Relaxed structures from a DFT study of interstitial O at the 1/2⟨111⟩ screw dislocation in Ta (Im-3m)

They can include metastable forms and reference structures, such as a clean host or a free molecule. Learned potentials proposed many of the starting structures, and made any amorphous part.

The defect in the dipole's cell (OTa405), relaxed in PBEsol with the first 204 atoms held:
406
Lattice="20.1175 -20.9409 1.3583 20.1175 20.9409 -1.3583 0 0 8.5265" pbc="T T T"
Ta 15.443 8.143 -0.408
Ta 23.48 12.792 -0.355
Ta 19.458 5.823 -0.274
Ta 19.456 10.471 -0.34
Ta 6.075 5.815 -0.018
Ta 15.485 -1.178 0.117
Ta 10.098 3.543 0.249
Ta 4.705 -1.177 0.336
Ta 10.095 8.146 0.263
Ta 11.452 -3.509 0.509
Ta 14.115 5.815 0.529
Ta 26.17 12.791 0.496
Ta 11.443 -8.153 0.598
Ta 18.118 8.146 0.607
Ta 22.138 10.472 0.596
Ta 8.746 1.156 0.714
Ta 4.737 3.485 0.741
Ta 22.138 15.115 0.682
Ta 18.129 3.491 0.756
Ta 7.401 -5.836 0.891
Ta 14.124 1.143 0.868
Ta 18.154 -1.172 1.024
Ta 8.749 5.826 1.104
Ta 18.168 -5.827 1.238
Ta 3.366 -3.504 1.169
Ta 7.351 -1.213 1.179
Ta 22.187 -12.796 1.279
Ta 18.167 -10.471 1.303
Ta 22.187 -8.145 1.292
Ta 14.141 -3.52 1.258
Ta 14.135 -8.151 1.41
Ta 12.771 8.145 1.365
Ta 3.385 1.16 1.489
Ta 12.771 3.489 1.484
Ta 16.779 10.472 1.513
Ta 24.824 10.471 1.48
Ta 10.095 -5.832 1.634
Ta 10.096 -1.192 1.639
Ta 16.785 5.818 1.579
Ta 20.797 8.15 1.568
Ta 20.796 12.794 1.581
Ta 24.825 15.109 1.56
Ta 16.803 1.158 1.829
Ta 7.421 3.49 1.853
Ta 6.049 -3.521 2.023
Ta 20.845 -15.119 2.147
Ta 16.823 -3.507 2.117
Ta 12.84 -1.213 2.105
Ta 20.849 -10.471 2.239
Ta 11.442 5.825 2.249
Ta 24.862 -12.799 2.291
Ta 16.826 -8.151 2.261
Ta 2.035 -1.172 2.281
Ta 12.789 -5.837 2.379
Ta 6.066 1.143 2.444
Ta 15.443 8.143 2.435
Ta 19.456 10.471 2.502
Ta 23.48 12.792 2.488
Ta 11.444 1.152 2.59
Ta 15.453 3.483 2.594
Ta 19.458 5.823 2.568
Ta 8.746 -8.153 2.663
Ta 8.739 -3.509 2.764
Ta 6.075 5.815 2.825
Ta 19.502 -3.498 3.03
Ta 15.485 -1.178 2.959
Ta 23.519 -15.124 3.134
Ta 10.098 3.543 3.091
Ta 10.095 8.146 3.105
Ta 19.509 -12.793 3.16
Ta 23.526 -10.471 3.228
Ta 19.508 -8.149 3.173
Ta 15.482 -5.833 3.197
Ta 4.705 -1.177 3.178
Ta 15.481 -10.47 3.261
Ta 26.17 12.791 3.339
Ta 27.534 -12.796 3.361
Ta 11.443 -8.153 3.44
Ta 11.452 -3.509 3.352
Ta 14.115 5.815 3.371
Ta 18.118 8.146 3.449
Ta 22.138 10.472 3.438
Ta 22.138 15.115 3.524
Ta 8.746 1.156 3.556
Ta 4.737 3.485 3.583
Ta 18.129 3.491 3.598
Ta 7.401 -5.836 3.733
Ta 14.124 1.143 3.71
Ta 22.175 -17.45 3.944
Ta 18.154 -1.172 3.866
Ta 8.749 5.826 3.946
Ta 3.366 -3.504 4.011
Ta 7.351 -1.213 4.021
Ta 22.187 -12.796 4.121
Ta 18.167 -10.471 4.145
Ta 22.187 -8.145 4.134
Ta 18.168 -5.827 4.08
Ta 14.141 -3.52 4.1
Ta 12.771 8.145 4.207
Ta 14.135 -8.151 4.252
Ta 3.385 1.16 4.331
Ta 12.771 3.489 4.326
Ta 24.824 10.471 4.322
Ta 16.785 5.818 4.422
Ta 20.797 8.15 4.41
Ta 16.779 10.472 4.355
Ta 20.796 12.794 4.423
Ta 24.825 15.109 4.402
Ta 10.095 -5.832 4.476
Ta 10.096 -1.192 4.481
Ta 16.803 1.158 4.671
Ta 7.421 3.49 4.695
Ta 6.049 -3.521 4.865
Ta 12.84 -1.213 4.947
Ta 20.845 -15.119 4.989
Ta 16.823 -3.507 4.959
Ta 24.862 -12.799 5.134
Ta 20.849 -10.471 5.081
Ta 16.826 -8.151 5.103
Ta 2.035 -1.172 5.123
Ta 11.441 5.825 5.091
Ta 12.789 -5.837 5.221
Ta 6.066 1.143 5.286
Ta 15.443 8.143 5.277
Ta 19.456 10.471 5.344
Ta 23.48 12.792 5.33
Ta 11.444 1.152 5.432
Ta 15.453 3.483 5.436
Ta 19.458 5.823 5.41
Ta 8.746 -8.153 5.505
Ta 8.739 -3.509 5.606
Ta 6.075 5.815 5.667
Ta 15.485 -1.178 5.801
Ta 19.502 -3.498 5.872
Ta 10.098 3.543 5.934
Ta 10.094 8.146 5.947
Ta 23.519 -15.124 5.976
Ta 19.509 -12.793 6.002
Ta 19.508 -8.149 6.015
Ta 15.482 -5.833 6.039
Ta 4.705 -1.177 6.02
Ta 15.481 -10.47 6.103
Ta 23.526 -10.471 6.07
Ta 27.534 -12.796 6.204
Ta 11.452 -3.509 6.194
Ta 14.115 5.815 6.213
Ta 26.17 12.791 6.181
Ta 11.443 -8.153 6.282
Ta 18.118 8.146 6.291
Ta 22.138 10.472 6.28
Ta 8.746 1.156 6.398
Ta 4.736 3.485 6.425
Ta 18.129 3.491 6.441
Ta 22.138 15.115 6.365
Ta 7.401 -5.836 6.575
Ta 14.124 1.143 6.553
Ta 18.154 -1.172 6.708
Ta 22.175 -17.45 6.786
Ta 8.749 5.826 6.788
Ta 18.168 -5.827 6.922
Ta 3.366 -3.504 6.854
Ta 14.141 -3.52 6.942
Ta 7.351 -1.213 6.863
Ta 22.187 -12.796 6.963
Ta 18.167 -10.471 6.987
Ta 22.187 -8.145 6.976
Ta 12.771 8.145 7.049
Ta 14.135 -8.151 7.094
Ta 3.385 1.16 7.173
Ta 12.771 3.489 7.168
Ta 16.779 10.472 7.197
Ta 24.824 10.471 7.163
Ta 24.825 15.109 7.244
Ta 10.095 -5.832 7.318
Ta 10.096 -1.192 7.323
Ta 16.785 5.818 7.263
Ta 20.797 8.15 7.252
Ta 20.796 12.794 7.264
Ta 16.803 1.158 7.513
Ta 7.421 3.49 7.536
Ta 6.049 -3.521 7.707
Ta 20.845 -15.119 7.831
Ta 16.823 -3.507 7.802
Ta 12.839 -1.213 7.789
Ta 20.849 -10.471 7.924
Ta 16.826 -8.151 7.946
Ta 11.442 5.825 7.933
Ta 24.862 -12.799 7.976
Ta 2.035 -1.172 7.965
Ta 12.789 -5.837 8.063
Ta 6.066 1.143 8.128
Ta 8.746 -8.153 8.347
Ta 11.444 1.152 8.274
Ta 15.453 3.483 8.277
Ta 8.739 -3.509 8.448
Ta 19.502 -3.498 8.715
Ta 23.519 -15.124 8.819
Ta 19.508 -12.793 8.845
Ta 15.481 -10.47 8.946
Ta 23.526 -10.471 8.913
Ta 19.508 -8.149 8.858
Ta 15.482 -5.833 8.882
Ta 27.534 -12.796 9.046
Ta 22.175 -17.45 9.629
Ta 20.807 17.44 -1.124
Ta 11.428 10.468 -0.615
Ta 27.513 10.476 -0.511
Ta 27.498 5.861 -0.357
Ta 15.446 12.787 -0.433
Ta 23.473 8.154 -0.341
Ta 19.465 15.117 -0.28
Ta 34.317 3.554 -0.189
Ta 23.479 3.506 -0.143
Ta 19.48 19.775 -0.071
Ta 19.478 1.161 -0.047
Ta 27.497 1.216 0.016
Ta 32.919 1.15 0.032
Ta 23.514 -1.157 0.138
Ta 36.918 -1.158 0.245
Ta 27.542 -3.472 0.446
Ta 30.196 5.866 0.412
Ta 27.532 -8.141 0.531
Ta 26.161 8.162 0.541
Ta 14.105 10.465 0.459
Ta 18.123 12.791 0.596
Ta 31.552 -5.84 0.739
Ta 22.134 5.828 0.694
Ta 18.14 17.443 0.714
Ta 31.592 -1.204 0.765
Ta 26.148 3.518 0.783
Ta 22.159 1.169 0.933
Ta 35.592 -3.507 1.011
Ta 30.179 1.351 0.998
Ta 32.911 5.838 1.033
Ta 18.167 -15.114 1.197
Ta 22.181 -3.489 1.172
Ta 26.197 -1.144 1.166
Ta 12.766 12.78 1.342
Ta 14.134 -12.782 1.407
Ta 26.199 -10.47 1.425
Ta 26.198 -5.808 1.377
Ta 35.573 1.173 1.357
Ta 28.861 8.175 1.364
Ta 16.799 15.112 1.545
Ta 30.206 -8.152 1.615
Ta 30.221 -3.519 1.592
Ta 24.81 5.84 1.617
Ta 10.093 -10.461 1.652
Ta 20.804 3.495 1.738
Ta 28.789 3.595 1.659
Ta 20.807 17.44 1.718
Ta 34.242 -5.844 1.836
Ta 20.826 -19.779 1.875
Ta 34.261 -1.209 1.947
Ta 24.835 1.177 1.904
Ta 16.833 -17.44 2.025
Ta 20.833 -1.165 1.99
Ta 31.559 8.165 2.121
Ta 20.848 -5.822 2.182
Ta 24.859 -3.483 2.196
Ta 31.544 3.545 2.18
Ta 11.428 10.466 2.228
Ta 16.825 -12.789 2.25
Ta 24.86 -8.142 2.313
Ta 28.905 -1.146 2.319
Ta 27.513 10.477 2.332
Ta 12.79 -10.466 2.439
O 30.813 -0.047 2.392
Ta 38.265 1.167 2.372
Ta 15.446 12.788 2.409
Ta 28.871 -10.471 2.496
Ta 28.867 -5.825 2.474
Ta 27.496 5.867 2.486
Ta 23.473 8.155 2.502
Ta 19.465 15.116 2.563
Ta 32.929 -3.559 2.728
Ta 23.478 3.504 2.699
Ta 34.293 3.519 2.656
Ta 19.478 1.161 2.794
Ta 19.48 19.774 2.771
Ta 32.883 1.082 2.88
Ta 27.5 1.208 2.875
Ta 19.499 -17.446 2.96
Ta 23.514 -1.157 2.981
Ta 36.917 -1.162 3.086
Ta 15.481 -15.103 3.153
Ta 23.523 -5.814 3.177
Ta 27.528 -3.492 3.281
Ta 30.199 5.859 3.258
Ta 14.105 10.464 3.302
Ta 27.531 -8.145 3.373
Ta 26.16 8.164 3.384
Ta 18.123 12.791 3.439
Ta 22.134 5.828 3.537
Ta 31.551 -5.85 3.581
Ta 26.147 3.519 3.626
Ta 18.136 17.442 3.554
Ta 31.648 -1.378 3.746
Ta 22.157 1.169 3.774
Ta 35.593 -3.515 3.855
Ta 32.911 5.829 3.873
Ta 18.164 -15.116 4.039
Ta 22.182 -3.489 4.013
Ta 26.199 -1.148 4.006
Ta 30.154 1.209 4
Ta 14.133 -12.785 4.248
Ta 26.194 -5.81 4.22
Ta 35.563 1.175 4.188
Ta 28.861 8.172 4.208
Ta 12.766 12.778 4.185
Ta 26.198 -10.471 4.267
Ta 30.193 -3.556 4.447
Ta 16.795 15.112 4.386
Ta 10.093 -10.461 4.495
Ta 30.206 -8.154 4.455
Ta 28.787 3.572 4.505
Ta 24.812 5.838 4.46
Ta 20.803 3.495 4.581
Ta 20.806 17.44 4.56
Ta 20.825 -19.779 4.717
Ta 34.237 -5.848 4.68
Ta 24.828 1.176 4.746
Ta 20.832 -1.166 4.832
Ta 34.271 -1.203 4.81
Ta 16.824 -17.441 4.867
Ta 20.847 -5.822 5.024
Ta 24.857 -3.478 5.037
Ta 31.521 3.524 5.017
Ta 31.56 8.162 4.961
Ta 16.824 -12.79 5.091
Ta 11.427 10.466 5.07
Ta 24.859 -8.142 5.155
Ta 28.873 -1.168 5.169
Ta 38.261 1.166 5.213
Ta 27.514 10.475 5.174
Ta 12.79 -10.466 5.28
Ta 28.871 -10.472 5.339
Ta 28.861 -5.83 5.32
Ta 27.5 5.862 5.33
Ta 23.473 8.154 5.344
Ta 15.445 12.789 5.252
Ta 19.465 15.116 5.405
Ta 23.478 3.505 5.541
Ta 34.297 3.543 5.5
Ta 32.906 -3.53 5.58
Ta 19.478 1.161 5.637
Ta 19.481 19.776 5.615
Ta 32.888 1.117 5.736
Ta 27.509 1.202 5.711
Ta 19.498 -17.448 5.801
Ta 23.506 -1.156 5.824
Ta 36.922 -1.166 5.932
Ta 15.481 -15.1 5.994
Ta 23.523 -5.813 6.02
Ta 27.528 -3.482 6.127
Ta 30.199 5.855 6.097
Ta 14.105 10.465 6.144
Ta 27.529 -8.144 6.217
Ta 26.162 8.162 6.226
Ta 18.122 12.791 6.281
Ta 31.547 -5.841 6.426
Ta 22.133 5.829 6.379
Ta 18.138 17.446 6.399
Ta 31.566 -1.226 6.477
Ta 26.153 3.516 6.467
Ta 22.156 1.169 6.616
Ta 35.589 -3.504 6.7
Ta 32.913 5.839 6.711
Ta 30.206 1.219 6.783
Ta 18.166 -15.116 6.881
Ta 22.18 -3.488 6.856
Ta 26.188 -1.145 6.854
Ta 35.579 1.174 7.035
Ta 12.767 12.784 7.026
Ta 14.133 -12.783 7.089
Ta 26.198 -10.469 7.11
Ta 26.196 -5.809 7.063
Ta 28.859 8.171 7.05
Ta 16.795 15.115 7.227
Ta 10.093 -10.461 7.336
Ta 30.205 -8.148 7.299
Ta 30.213 -3.506 7.285
Ta 28.811 3.553 7.337
Ta 24.812 5.839 7.3
Ta 20.804 3.495 7.423
Ta 34.235 -5.836 7.519
Ta 20.825 -19.778 7.558
Ta 34.236 -1.197 7.64
Ta 24.828 1.179 7.586
Ta 16.828 -17.438 7.71
Ta 20.832 -1.165 7.675
Ta 31.559 8.165 7.803
Ta 16.825 -12.788 7.934
Ta 20.848 -5.822 7.866
Ta 24.861 -3.48 7.882
Ta 31.547 3.555 7.851
Ta 24.86 -8.139 7.999
Ta 28.887 -1.136 7.998
Ta 12.79 -10.466 8.123
Ta 38.268 1.168 8.056
Ta 28.871 -10.47 8.181
Ta 28.869 -5.814 8.161
Ta 32.917 -3.535 8.418
Ta 19.501 -17.446 8.644
Ta 15.485 -15.094 8.836
Ta 23.524 -5.812 8.862

The defect in the dipole's cell (OTa405), relaxed in PBEsol with the first 213 atoms held:
406
Lattice="20.1175 -20.9409 1.3583 20.1175 20.9409 -1.3583 0 0 8.5265" pbc="T T T"
Ta 11.43 10.471 -0.601
Ta 15.443 8.143 -0.408
Ta 23.479 8.151 -0.363
Ta 23.48 12.792 -0.355
Ta 19.458 5.823 -0.274
Ta 19.456 10.471 -0.34
Ta 19.476 1.164 -0.065
Ta 6.075 5.815 -0.018
Ta 15.485 -1.178 0.117
Ta 10.098 3.543 0.249
Ta 4.705 -1.177 0.336
Ta 10.095 8.146 0.263
Ta 27.534 -8.144 0.534
Ta 11.452 -3.509 0.509
Ta 14.115 5.815 0.529
Ta 14.104 10.471 0.475
Ta 26.17 12.791 0.496
Ta 18.118 8.146 0.607
Ta 22.138 10.472 0.596
Ta 18.118 12.797 0.62
Ta 8.746 1.156 0.714
Ta 4.737 3.485 0.741
Ta 22.137 5.828 0.661
Ta 22.138 15.115 0.682
Ta 18.129 3.491 0.756
Ta 7.401 -5.836 0.891
Ta 14.124 1.143 0.868
Ta 22.152 1.173 0.875
Ta 18.154 -1.172 1.024
Ta 22.176 -3.49 1.143
Ta 8.749 5.826 1.104
Ta 18.168 -5.827 1.238
Ta 3.366 -3.504 1.169
Ta 7.351 -1.213 1.179
Ta 22.187 -8.145 1.292
Ta 14.141 -3.52 1.258
Ta 26.201 -10.47 1.424
Ta 12.771 8.145 1.365
Ta 12.771 3.489 1.484
Ta 16.779 10.472 1.513
Ta 24.824 10.471 1.48
Ta 10.095 -5.832 1.634
Ta 10.096 -1.192 1.639
Ta 16.785 5.818 1.579
Ta 20.797 8.15 1.568
Ta 20.796 12.794 1.581
Ta 24.825 15.109 1.56
Ta 20.803 3.499 1.711
Ta 16.803 1.158 1.829
Ta 7.421 3.49 1.853
Ta 6.049 -3.521 2.023
Ta 20.829 -1.164 1.964
Ta 16.823 -3.507 2.117
Ta 12.84 -1.213 2.105
Ta 20.847 -5.822 2.173
Ta 11.442 5.825 2.249
Ta 11.43 10.471 2.241
Ta 24.862 -12.799 2.291
Ta 24.862 -8.143 2.306
Ta 12.789 -5.837 2.379
Ta 6.066 1.143 2.444
Ta 15.443 8.143 2.435
Ta 28.875 -10.47 2.5
Ta 23.479 8.151 2.48
Ta 19.456 10.471 2.502
Ta 23.48 12.792 2.488
Ta 11.444 1.152 2.59
Ta 15.453 3.483 2.594
Ta 19.458 5.823 2.568
Ta 8.746 -8.153 2.663
Ta 8.739 -3.509 2.764
Ta 19.476 1.164 2.777
Ta 6.075 5.815 2.825
Ta 19.502 -3.498 3.03
Ta 15.485 -1.178 2.959
Ta 10.098 3.543 3.091
Ta 10.095 8.146 3.105
Ta 23.526 -10.471 3.228
Ta 19.508 -8.149 3.173
Ta 15.482 -5.833 3.197
Ta 23.52 -5.817 3.162
Ta 4.705 -1.177 3.178
Ta 14.104 10.471 3.317
Ta 26.17 12.791 3.339
Ta 27.534 -12.796 3.361
Ta 27.534 -8.144 3.376
Ta 11.452 -3.509 3.352
Ta 14.115 5.815 3.371
Ta 18.118 8.146 3.449
Ta 22.138 10.472 3.438
Ta 22.137 5.828 3.503
Ta 18.118 12.796 3.462
Ta 22.138 15.115 3.524
Ta 8.746 1.156 3.556
Ta 4.737 3.485 3.583
Ta 18.129 3.491 3.598
Ta 7.401 -5.836 3.733
Ta 14.124 1.143 3.71
Ta 22.152 1.173 3.717
Ta 18.154 -1.172 3.866
Ta 8.749 5.826 3.946
Ta 3.366 -3.504 4.011
Ta 22.176 -3.49 3.985
Ta 7.351 -1.213 4.021
Ta 22.187 -8.145 4.134
Ta 18.168 -5.827 4.08
Ta 14.141 -3.52 4.1
Ta 12.771 8.145 4.207
Ta 26.201 -10.47 4.266
Ta 12.771 3.489 4.326
Ta 24.824 10.471 4.322
Ta 16.785 5.818 4.422
Ta 20.797 8.15 4.41
Ta 16.779 10.472 4.355
Ta 20.796 12.794 4.423
Ta 24.825 15.109 4.402
Ta 10.095 -5.832 4.476
Ta 10.096 -1.192 4.481
Ta 20.803 3.499 4.553
Ta 16.803 1.158 4.671
Ta 7.421 3.49 4.695
Ta 20.829 -1.164 4.806
Ta 6.049 -3.521 4.865
Ta 12.84 -1.213 4.947
Ta 20.846 -5.822 5.015
Ta 16.823 -3.507 4.959
Ta 24.862 -12.799 5.134
Ta 24.862 -8.143 5.149
Ta 11.441 5.825 5.091
Ta 11.43 10.471 5.083
Ta 12.789 -5.837 5.221
Ta 28.875 -10.47 5.342
Ta 6.066 1.143 5.286
Ta 15.443 8.143 5.277
Ta 23.479 8.151 5.322
Ta 19.456 10.471 5.344
Ta 23.48 12.792 5.33
Ta 11.444 1.152 5.432
Ta 15.453 3.483 5.436
Ta 19.458 5.823 5.41
Ta 8.746 -8.153 5.505
Ta 8.739 -3.509 5.606
Ta 19.476 1.164 5.619
Ta 6.075 5.815 5.667
Ta 15.485 -1.178 5.801
Ta 19.502 -3.498 5.872
Ta 10.098 3.543 5.934
Ta 10.094 8.146 5.947
Ta 19.508 -8.149 6.015
Ta 15.482 -5.833 6.039
Ta 23.52 -5.817 6.004
Ta 4.705 -1.177 6.02
Ta 23.526 -10.471 6.07
Ta 27.534 -12.796 6.204
Ta 27.534 -8.144 6.218
Ta 11.452 -3.509 6.194
Ta 14.115 5.815 6.213
Ta 14.104 10.471 6.159
Ta 26.17 12.791 6.181
Ta 22.137 5.828 6.345
Ta 18.118 8.146 6.291
Ta 22.138 10.472 6.28
Ta 18.118 12.796 6.304
Ta 8.746 1.156 6.398
Ta 4.736 3.485 6.425
Ta 18.129 3.491 6.441
Ta 22.138 15.115 6.365
Ta 7.401 -5.836 6.575
Ta 14.124 1.143 6.553
Ta 22.152 1.173 6.559
Ta 18.154 -1.172 6.708
Ta 22.176 -3.49 6.827
Ta 8.749 5.826 6.788
Ta 18.168 -5.827 6.922
Ta 3.366 -3.504 6.854
Ta 14.141 -3.52 6.942
Ta 7.351 -1.213 6.863
Ta 22.187 -8.145 6.976
Ta 12.771 8.145 7.049
Ta 26.201 -10.47 7.108
Ta 12.771 3.489 7.168
Ta 16.779 10.472 7.197
Ta 24.824 10.471 7.163
Ta 24.825 15.109 7.244
Ta 10.095 -5.832 7.318
Ta 10.096 -1.192 7.323
Ta 16.785 5.818 7.263
Ta 20.797 8.15 7.252
Ta 20.796 12.794 7.264
Ta 20.803 3.499 7.395
Ta 16.803 1.158 7.513
Ta 7.421 3.49 7.536
Ta 20.829 -1.164 7.649
Ta 6.049 -3.521 7.707
Ta 16.823 -3.507 7.802
Ta 12.839 -1.213 7.789
Ta 20.847 -5.822 7.858
Ta 11.442 5.825 7.933
Ta 24.862 -12.799 7.976
Ta 24.862 -8.143 7.991
Ta 12.789 -5.837 8.063
Ta 6.066 1.143 8.128
Ta 28.875 -10.47 8.185
Ta 8.746 -8.153 8.347
Ta 11.444 1.152 8.274
Ta 15.453 3.483 8.277
Ta 8.739 -3.509 8.448
Ta 19.502 -3.498 8.715
Ta 23.52 -5.817 8.846
Ta 23.526 -10.471 8.913
Ta 19.508 -8.149 8.858
Ta 15.482 -5.833 8.882
Ta 27.534 -12.796 9.046
Ta 20.804 17.443 -1.114
Ta 27.516 10.471 -0.529
Ta 15.445 12.796 -0.402
Ta 19.462 15.121 -0.261
Ta 23.478 3.51 -0.203
Ta 34.248 3.533 -0.167
Ta 19.477 19.778 -0.05
Ta 23.5 -1.159 0.085
Ta 32.77 1.026 0.141
Ta 36.908 -1.155 0.318
Ta 30.214 5.826 0.309
Ta 27.528 -3.49 0.436
Ta 26.169 8.153 0.502
Ta 11.44 -8.153 0.6
Ta 30.076 1.207 0.663
Ta 26.158 3.522 0.685
Ta 31.559 -5.834 0.789
Ta 18.13 17.456 0.756
Ta 32.919 5.854 0.979
Ta 35.574 -3.491 1.098
Ta 26.172 -1.153 1.077
Ta 31.531 -1.221 1.096
Ta 18.174 -15.108 1.197
Ta 22.19 -12.795 1.275
Ta 18.171 -10.465 1.297
Ta 28.864 8.154 1.314
Ta 14.133 -12.771 1.389
Ta 14.134 -8.147 1.409
Ta 26.191 -5.815 1.375
Ta 35.56 1.19 1.444
Ta 12.77 12.791 1.374
Ta 3.385 1.158 1.478
O 33.623 2.293 1.515
Ta 28.833 3.55 1.503
Ta 10.091 -10.47 1.634
Ta 30.21 -8.147 1.635
Ta 24.819 5.835 1.561
Ta 16.791 15.122 1.585
Ta 30.2 -3.547 1.662
Ta 20.805 17.444 1.728
Ta 24.821 1.178 1.822
Ta 20.822 -19.78 1.875
Ta 34.236 -5.826 1.896
Ta 31.606 3.498 1.939
Ta 16.829 -17.423 2.049
Ta 20.851 -15.118 2.134
Ta 34.241 -1.195 2.124
Ta 31.559 8.154 2.076
Ta 16.832 -12.77 2.241
Ta 20.853 -10.468 2.235
Ta 24.849 -3.486 2.164
Ta 28.865 -1.147 2.238
Ta 16.827 -8.147 2.259
Ta 2.036 -1.172 2.265
Ta 27.516 10.47 2.313
Ta 12.786 -10.46 2.427
Ta 38.274 1.169 2.403
Ta 27.517 5.841 2.394
Ta 15.445 12.796 2.441
Ta 28.866 -5.825 2.499
Ta 23.479 3.509 2.639
Ta 19.462 15.12 2.581
Ta 27.475 1.209 2.706
Ta 32.902 -3.512 2.844
Ta 34.386 3.714 2.81
Ta 19.475 19.774 2.791
Ta 23.501 -1.159 2.927
Ta 19.507 -17.442 2.967
Ta 23.522 -15.125 3.13
Ta 15.513 -15.047 3.142
Ta 30.22 5.823 3.14
Ta 19.519 -12.787 3.153
Ta 36.913 -1.151 3.153
Ta 32.949 1.125 3.184
Ta 15.48 -10.456 3.259
Ta 27.532 -3.489 3.278
Ta 26.171 8.153 3.343
Ta 11.441 -8.152 3.442
Ta 30.159 1.218 3.504
Ta 26.159 3.518 3.526
Ta 31.558 -5.831 3.632
Ta 18.134 17.449 3.6
Ta 32.911 5.875 3.844
Ta 22.178 -17.452 3.931
Ta 35.579 -3.492 3.94
Ta 31.549 -1.213 3.926
Ta 26.181 -1.15 3.915
Ta 18.185 -15.101 4.04
Ta 22.193 -12.794 4.118
Ta 18.171 -10.465 4.14
Ta 14.141 -12.76 4.234
Ta 26.192 -5.814 4.217
Ta 28.867 8.152 4.156
Ta 12.77 12.789 4.215
Ta 14.135 -8.145 4.251
Ta 3.385 1.158 4.32
Ta 35.608 1.174 4.299
Ta 28.828 3.535 4.339
Ta 24.82 5.835 4.403
Ta 16.791 15.122 4.427
Ta 10.091 -10.468 4.474
Ta 30.21 -8.147 4.478
Ta 30.205 -3.539 4.503
Ta 20.805 17.442 4.57
Ta 20.827 -19.783 4.717
Ta 34.236 -5.826 4.739
Ta 24.823 1.176 4.662
Ta 31.577 3.494 4.792
Ta 16.883 -17.423 4.906
Ta 31.56 8.159 4.921
Ta 20.853 -15.117 4.975
Ta 24.851 -3.486 5.006
Ta 34.239 -1.177 4.958
Ta 16.839 -12.769 5.086
Ta 20.854 -10.467 5.078
Ta 16.827 -8.145 5.101
Ta 2.035 -1.173 5.108
Ta 28.87 -1.141 5.074
Ta 27.515 5.842 5.237
Ta 27.516 10.47 5.154
Ta 12.789 -10.462 5.268
Ta 28.866 -5.824 5.34
Ta 38.27 1.165 5.25
Ta 15.444 12.796 5.283
Ta 19.461 15.12 5.425
Ta 27.463 1.205 5.544
Ta 23.478 3.508 5.48
Ta 34.292 3.54 5.536
Ta 19.473 19.779 5.635
Ta 32.901 -3.507 5.684
Ta 19.518 -17.444 5.814
Ta 23.501 -1.16 5.768
Ta 15.497 -15.086 6
Ta 23.522 -15.125 5.973
Ta 19.521 -12.786 5.996
Ta 36.912 -1.164 6.002
Ta 32.899 1.161 5.955
Ta 30.215 5.834 5.988
Ta 15.483 -10.458 6.101
Ta 27.534 -3.49 6.121
Ta 26.168 8.153 6.185
Ta 11.441 -8.153 6.284
Ta 30.12 1.218 6.352
Ta 26.148 3.519 6.367
Ta 18.129 17.455 6.44
Ta 31.557 -5.834 6.471
Ta 32.928 5.83 6.672
Ta 22.178 -17.453 6.774
Ta 35.573 -3.498 6.779
Ta 26.175 -1.155 6.757
Ta 31.543 -1.197 6.762
Ta 18.18 -15.111 6.886
Ta 22.192 -12.795 6.96
Ta 18.17 -10.468 6.983
Ta 28.862 8.156 6.999
Ta 14.135 -12.772 7.08
Ta 14.135 -8.146 7.094
Ta 26.192 -5.815 7.059
Ta 35.573 1.163 7.131
Ta 12.77 12.789 7.057
Ta 3.383 1.157 7.162
Ta 28.803 3.539 7.182
Ta 24.816 5.836 7.246
Ta 10.09 -10.469 7.319
Ta 30.211 -8.146 7.32
Ta 30.206 -3.545 7.347
Ta 16.791 15.122 7.27
Ta 24.816 1.175 7.506
Ta 20.826 -19.781 7.562
Ta 34.234 -5.827 7.581
Ta 31.533 3.502 7.616
Ta 16.825 -17.435 7.744
Ta 20.848 -15.12 7.819
Ta 24.849 -3.487 7.848
Ta 34.24 -1.206 7.787
Ta 31.555 8.148 7.76
Ta 16.828 -12.782 7.924
Ta 20.852 -10.469 7.92
Ta 16.827 -8.147 7.944
Ta 28.861 -1.158 7.915
Ta 2.032 -1.172 7.951
Ta 12.785 -10.465 8.113
Ta 38.253 1.17 8.097
Ta 27.512 5.845 8.077
Ta 28.868 -5.821 8.182
Ta 27.448 1.201 8.386
Ta 32.901 -3.513 8.529
Ta 19.498 -17.446 8.655
Ta 15.491 -15.085 8.837
Ta 23.52 -15.125 8.815
Ta 19.514 -12.79 8.837
Ta 15.48 -10.462 8.942
Ta 22.174 -17.453 9.615
